Relaxed structures: TiOHCl

In TiOHCl, every Ti atom was replaced by Ge, Zr, Sn or Hf. Each began in the structure of TiOHCl, and the atoms and the lattice relaxed within its symmetry.

TiOHCl (Pmm2), spin-polarized, relaxed in MS2 (VASP) (doubtful):
{"group": "Pmm2", "cell": {"a": 2.99, "b": 3.029, "c": 5.513}, "sites": [["Cl", "1c", 0.5, 0, 0.013], ["H", "1a", 0, 0, 0.6755], ["O", "1a", 0, 0, 0.4977], ["Ti", "1d", 0.5, 0.5, 0.3498]]}

TiOHCl (Pmm2), spin-polarized, relaxed in BLYP (SIESTA):
{"group": "Pmm2", "cell": {"a": 3.097, "b": 3.167, "c": 5.632}, "sites": [["Cl", "1c", 0.5, 0, 0.0191], ["H", "1a", 0, 0, 0.67], ["O", "1a", 0, 0, 0.4933], ["Ti", "1d", 0.5, 0.5, 0.3537]]}

GeOHCl (Pmm2), unstable to distortion according to a learned potential, relaxed in PBE (GPAW):
{"group": "Pmm2", "cell": {"a": 3.303, "b": 3.59, "c": 5.425}, "sites": [["Cl", "1b", 0, 0.5, 0.9815], ["Ge", "1d", 0.5, 0.5, 0.6198], ["H", "1a", 0, 0, 0.3406], ["O", "1a", 0, 0, 0.522]]}

GeOHCl (Pmm2), unstable to distortion according to a learned potential, relaxed in MS2 (VASP):
{"group": "Pmm2", "cell": {"a": 3.259, "b": 3.548, "c": 5.238}, "sites": [["Cl", "1b", 0, 0.5, 0.9907], ["Ge", "1d", 0.5, 0.5, 0.614], ["H", "1a", 0, 0, 0.3361], ["O", "1a", 0, 0, 0.5231]]}

GeOHCl (Pmm2), unstable to distortion according to a learned potential, relaxed in BLYP (SIESTA):
{"group": "Pmm2", "cell": {"a": 3.385, "b": 3.64, "c": 5.567}, "sites": [["Cl", "1b", 0, 0.5, 0.9821], ["Ge", "1d", 0.5, 0.5, 0.6217], ["H", "1a", 0, 0, 0.3406], ["O", "1a", 0, 0, 0.5194]]}

ZrOHCl (Pmm2), relaxed in MS2 (VASP):
{"group": "Pmm2", "cell": {"a": 3.079, "b": 3.299, "c": 5.461}, "sites": [["Cl", "1c", 0.5, 0, 0.0031], ["H", "1a", 0, 0, 0.6783], ["O", "1a", 0, 0, 0.4981], ["Zr", "1d", 0.5, 0.5, 0.3566]]}

ZrOHCl (Pmm2), relaxed in BLYP (SIESTA):
{"group": "Pmm2", "cell": {"a": 3.131, "b": 3.403, "c": 5.695}, "sites": [["Cl", "1c", 0.5, 0, 0.0117], ["H", "1a", 0, 0, 0.673], ["O", "1a", 0, 0, 0.498], ["Zr", "1d", 0.5, 0.5, 0.3534]]}

SnOHCl (Pmm2), unstable to distortion according to a learned potential, relaxed in PBE (GPAW):
{"group": "Pmm2", "cell": {"a": 3.518, "b": 3.844, "c": 5.383}, "sites": [["Cl", "1b", 0, 0.5, 0.0021], ["H", "1a", 0, 0, 0.3378], ["O", "1a", 0, 0, 0.5206], ["Sn", "1d", 0.5, 0.5, 0.6033]]}

SnOHCl (Pmm2), unstable to distortion according to a learned potential, relaxed in MS2 (VASP):
{"group": "Pmm2", "cell": {"a": 3.453, "b": 3.788, "c": 5.223}, "sites": [["Cl", "1b", 0, 0.5, 0.0081], ["H", "1a", 0, 0, 0.336], ["O", "1a", 0, 0, 0.5236], ["Sn", "1d", 0.5, 0.5, 0.5962]]}

SnOHCl (Pmm2), unstable to distortion according to a learned potential, relaxed in BLYP (SIESTA):
{"group": "Pmm2", "cell": {"a": 3.612, "b": 3.885, "c": 5.51}, "sites": [["Cl", "1b", 0, 0.5, 0.0039], ["H", "1a", 0, 0, 0.3371], ["O", "1a", 0, 0, 0.5178], ["Sn", "1d", 0.5, 0.5, 0.6052]]}

HfOHCl (Pmm2), relaxed in PBE (GPAW):
{"group": "Pmm2", "cell": {"a": 3.022, "b": 3.405, "c": 5.64}, "sites": [["Cl", "1c", 0.5, 0, 0.0247], ["H", "1a", 0, 0, 0.668], ["Hf", "1d", 0.5, 0.5, 0.3505], ["O", "1a", 0, 0, 0.4928]]}

HfOHCl (Pmm2), relaxed in MS2 (VASP):
{"group": "Pmm2", "cell": {"a": 2.981, "b": 3.349, "c": 5.467}, "sites": [["Cl", "1c", 0.5, 0, 0.018], ["H", "1a", 0, 0, 0.6723], ["Hf", "1d", 0.5, 0.5, 0.3533], ["O", "1a", 0, 0, 0.4925]]}

HfOHCl (Pmm2), relaxed in BLYP (SIESTA):
{"group": "Pmm2", "cell": {"a": 3.043, "b": 3.509, "c": 5.773}, "sites": [["Cl", "1c", 0.5, 0, 0.0312], ["H", "1a", 0, 0, 0.6634], ["Hf", "1d", 0.5, 0.5, 0.3502], ["O", "1a", 0, 0, 0.4913]]}

SnOHCl (Pmm2), held on the lattice of TiOHCl, relaxed in PBE (GPAW):
{"group": "Pmm2", "cell": {"a": 3.04, "b": 3.084, "c": 5.545}, "sites": [["Cl", "1c", 0.5, 0, 0.9541], ["H", "1a", 0, 0, 0.7066], ["O", "1a", 0, 0, 0.5262], ["Sn", "1d", 0.5, 0.5, 0.3493]]}

SnOHCl (Pmm2), held on the lattice of TiOHCl, relaxed in MS2 (VASP):
{"group": "Pmm2", "cell": {"a": 2.977, "b": 3.055, "c": 5.513}, "sites": [["Cl", "1c", 0.5, 0, 0.9545], ["H", "1a", 0, 0, 0.707], ["O", "1a", 0, 0, 0.5277], ["Sn", "1d", 0.5, 0.5, 0.3468]]}

SnOHCl (Pmm2), held on the lattice of TiOHCl, relaxed in BLYP (SIESTA):
{"group": "Pmm2", "cell": {"a": 3.097, "b": 3.168, "c": 5.634}, "sites": [["Cl", "1c", 0.5, 0, 0.9564], ["H", "1a", 0, 0, 0.7024], ["O", "1a", 0, 0, 0.5238], ["Sn", "1d", 0.5, 0.5, 0.3534]]}
